Relaxed structures: Zn3Ga2Se6

Biaxial strain was applied to Zn3Ga2Se6 in the (10-10) plane. Positive strain is tensile. Indices refer to the conventional cell of the ordered crystal (R3). The atoms and the rest of the lattice relaxed, so that the only stress is the imposed one.

Zn3Ga2Se6 (R3), relaxed in PBEsol (VASP):
{"group": "R3", "cell": {"a": 6.809, "c": 19.214}, "sites": [["Ga", "3a", 0, 0, 0.1647], ["Ga", "3a", 0, 0, 0.5001], ["Se", "3a", 0, 0, 0.2918], ["Se", "3a", 0, 0, 0.6273], ["Se", "3a", 0, 0, 0.9453], ["Se", "9b", 0.0128, 0.3455, 0.4609], ["Zn", "9b", 0.0054, 0.3136, 0.0004]]}

Zn3Ga2Se6 (R3), -2% biaxial strain in the (10-10) plane, relaxed in r2SCAN (VASP):
11
Lattice="-6.3216 -3.3641 2.0134 -6.3216 3.3641 2.0134 -6.3212 0 -4.0252" pbc="T T T"
Se -10.221 1.052 -2.028
Zn -12.651 1.27 -1.98
Zn -12.648 -2.287 -0.155
Se -10.216 -2.305 0.023
Ga -15.843 -0.007 -0.016
Se -13.424 0.033 0.007
Ga -9.477 -0.005 0.019
Se -7.054 0.034 -0.005
Se -1.032 0.032 -0.002
Se -10.219 1.16 2.01
Zn -12.651 1.022 2.136

Zn3Ga2Se6 (R3), -2% biaxial strain in the (10-10) plane, relaxed in PBEsol (VASP):
11
Lattice="-6.2768 -3.3366 1.999 -6.2768 3.3367 1.9991 -6.2764 0 -3.9967" pbc="T T T"
Se -10.141 1.016 -2.058
Zn -12.557 1.27 -1.97
Zn -12.554 -2.277 -0.16
Ga -15.729 -0.01 -0.018
Se -13.309 0.035 0.008
Ga -9.425 -0.008 0.021
Se -7.004 0.038 -0.006
Se -1.069 0.036 -0.003
Se -10.136 -2.32 0.063
Se -10.138 1.203 2
Zn -12.556 1.017 2.13

Zn3Ga2Se6 (R3), -1% biaxial strain in the (10-10) plane, relaxed in r2SCAN (VASP):
11
Lattice="-6.386 -3.3985 1.9968 -6.386 3.3984 1.9967 -6.3858 0 -3.9928" pbc="T T T"
Se -10.33 1.088 -2.017
Zn -12.775 1.28 -1.962
Zn -12.774 -2.308 -0.149
Se -10.328 -2.301 0.027
Ga -16.002 -0.003 -0.009
Se -13.572 0.016 0.003
Ga -9.567 -0.003 0.009
Se -7.134 0.016 -0.002
Se -1.025 0.016 0
Se -10.33 1.168 1.991
Zn -12.776 1.03 2.112

Zn3Ga2Se6 (R3), -1% biaxial strain in the (10-10) plane, relaxed in PBEsol (VASP):
11
Lattice="-6.3408 -3.3707 1.9811 -6.3408 3.3707 1.9812 -6.3406 0 -3.9616" pbc="T T T"
Se -10.25 1.054 -2.049
Zn -12.678 1.278 -1.95
Zn -12.677 -2.299 -0.153
Ga -15.889 -0.004 -0.009
Se -13.459 0.016 0.004
Ga -9.515 -0.003 0.01
Se -7.083 0.017 -0.002
Se -1.061 0.016 -0.001
Se -10.248 -2.313 0.071
Se -10.249 1.214 1.979
Zn -12.678 1.023 2.105

Zn3Ga2Se6 (R3), +1% biaxial strain in the (10-10) plane, relaxed in r2SCAN (VASP):
11
Lattice="-6.5148 -3.4671 1.9684 -6.5148 3.4671 1.9683 -6.5153 0 -3.9382" pbc="T T T"
Se -10.55 1.156 -1.992
Zn -13.024 1.302 -1.932
Zn -13.025 -2.351 -0.142
Se -10.552 -2.296 0.031
Ga -16.324 0.002 0.009
Se -13.87 -0.014 -0.004
Ga -9.751 0.002 -0.009
Se -7.293 -0.014 0.001
Se -1.006 -0.014 0
Se -10.55 1.177 1.961
Zn -13.024 1.049 2.069

Zn3Ga2Se6 (R3), +1% biaxial strain in the (10-10) plane, relaxed in PBEsol (VASP):
11
Lattice="-6.4687 -3.4388 1.9523 -6.4687 3.4388 1.9524 -6.4689 0 -3.9055" pbc="T T T"
Se -10.469 1.122 -2.025
Zn -12.926 1.298 -1.919
Zn -12.925 -2.336 -0.143
Ga -16.211 0.001 0.008
Se -13.757 -0.014 -0.004
Ga -9.694 0.001 -0.009
Se -7.238 -0.015 0.002
Se -1.041 -0.013 0.001
Se -10.471 -2.306 0.077
Se -10.469 1.221 1.946
Zn -12.925 1.04 2.061

Zn3Ga2Se6 (R3), +2% biaxial strain in the (10-10) plane, relaxed in r2SCAN (VASP):
11
Lattice="-6.5793 -3.5014 1.9568 -6.5793 3.5015 1.9569 -6.5798 0 -3.9152" pbc="T T T"
Se -10.662 1.188 -1.978
Zn -13.15 1.313 -1.919
Zn -13.149 -2.368 -0.136
Se -10.664 -2.295 0.031
Ga -16.49 0.002 0.017
Se -14.021 -0.025 -0.007
Ga -9.841 0.001 -0.017
Se -7.371 -0.026 0.002
Se -0.994 -0.023 0.002
Se -10.66 1.178 1.947
Zn -13.147 1.056 2.049

Zn3Ga2Se6 (R3), +2% biaxial strain in the (10-10) plane, relaxed in PBEsol (VASP):
11
Lattice="-6.5327 -3.4729 1.9405 -6.5327 3.4728 1.9404 -6.5332 0 -3.8826" pbc="T T T"
Se -10.58 1.154 -2.012
Zn -13.051 1.309 -1.907
Zn -13.049 -2.354 -0.138
Ga -16.373 0.002 0.016
Se -13.906 -0.026 -0.007
Ga -9.784 0.002 -0.018
Se -7.315 -0.027 0.003
Se -1.028 -0.024 0.003
Se -10.582 -2.305 0.077
Se -10.579 1.22 1.932
Zn -13.049 1.048 2.041

Zn3Ga2Se6 (R3), +2% biaxial strain in the (10-10) plane, other dimensions held, relaxed in r2SCAN (VASP):
11
Lattice="-6.5795 -3.5014 1.9819 -6.5795 3.5014 1.9819 -6.5795 0 -3.9638" pbc="T T T"
Se -10.662 1.184 -1.978
Zn -13.155 1.312 -1.938
Zn -13.154 -2.367 -0.139
Se -10.663 -2.298 0.007
Ga -16.491 0.001 0.011
Se -14.02 -0.016 -0.004
Ga -9.839 0.001 -0.01
Se -7.365 -0.016 0.002
Se -0.986 -0.014 0.001
Se -10.661 1.157 1.971
Zn -13.153 1.055 2.077

Zn3Ga2Se6 (R3), +2% biaxial strain in the (10-10) plane, other dimensions held, relaxed in PBEsol (VASP):
11
Lattice="-6.5328 -3.4728 1.9657 -6.5328 3.4728 1.9657 -6.5328 0 -3.9315" pbc="T T T"
Se -10.58 1.151 -2.01
Zn -13.057 1.307 -1.927
Zn -13.056 -2.353 -0.141
Ga -16.374 0.002 0.011
Se -13.905 -0.016 -0.004
Ga -9.781 0.001 -0.01
Se -7.309 -0.017 0.002
Se -1.019 -0.014 0.002
Se -10.581 -2.308 0.053
Se -10.58 1.199 1.957
Zn -13.055 1.047 2.067
